Crystal record: CsAlC2S6 (R-3)

CsAlC2S6 was modelled from CsAlC2O6 (R-3; itself a constructed crystal) by replacing O by S.

How was it computed?
Our DFT code relaxed the cell in HSE06, with our DFT code's soft PAW datasets, plane waves to 420 eV, Gaussian smearing of 0.02 eV, and energies, forces and stresses corrected to twice the k-points along each axis by r2SCAN's change. A copy was also relaxed with r2SCAN (our DFT code) and the machine-learned potential SevenNet-0.

Computing times, on virtual CPUs of a shared AMD EPYC server
Method | k-points | One run
HSE06 (our DFT code) | 3×3×3 | 42 s on 1 CPU
r2SCAN (our DFT code) | 6×6×6 | 60 s on 1 CPU
mBJ (VASP) | 6×6×6 | not given
mTASK (VASP) | 6×6×6 | not given
DD-RSH-CAM (VASP) | 3×3×3 | not given
SevenNet-0 | n/a | under 1 s on 1 CPU
One run is the wall time to compute the 10-atom cell from scratch, at fixed geometry with those k-points, plus any analysis of its bands, orbitals and charges, which differs between methods. One run of DD-RSH-CAM (VASP) leaves out the run for its permittivity. Semilocal runs correct the energies, forces and stresses of HSE06 (our DFT code) for a coarse k-mesh, and a single run's time leaves them out.

The formation energy's elemental references include diamond-cubic C and the S8 molecule. The HSE06 k-mesh is coarse, which can put its gap about 0.05 eV off.

What does the calculation predict?
Property | HSE06 | r2SCAN | SevenNet-0
Band gap (eV) | 1.82 | 1.18 | n/a
Formation energy (eV/atom) | −0.283 | −0.370 | −0.280
Volume per atom (Å³) | 24.50 | 24.52 | 24.88
Bulk modulus (GPa) | n/a | n/a | 23
Harmonic-mean hole mass (m_e) | n/a | 1.71 | n/a
Shear modulus (GPa) | n/a | n/a | 8

In HSE06 the gap is indirect. The hybrid DD-RSH-CAM in the program VASP disagrees on the band gap, giving 2.58 eV.

What is known of its stability?
At 0 K, HSE06 finds no imaginary vibration at the zone centre.

Where are the atoms?
The crystal is trigonal (R-3). Its primitive cell in POSCAR format:
CsAlC2S6
1.0
5.7776 0 0
-2.8888 -5.0035 0
0 3.3357 -8.4744
C S Al Cs
2 6 1 1
Direct
0.22 0.44 0.66
0.78 0.56 0.34
0.2388 0.7482 0.6677
0.7612 0.2518 0.3323
0.9196 0.1583 0.6677
0.0804 0.8417 0.3323
0.5094 0.429 0.6677
0.4906 0.571 0.3323
0.5 0 0.5
0 0 0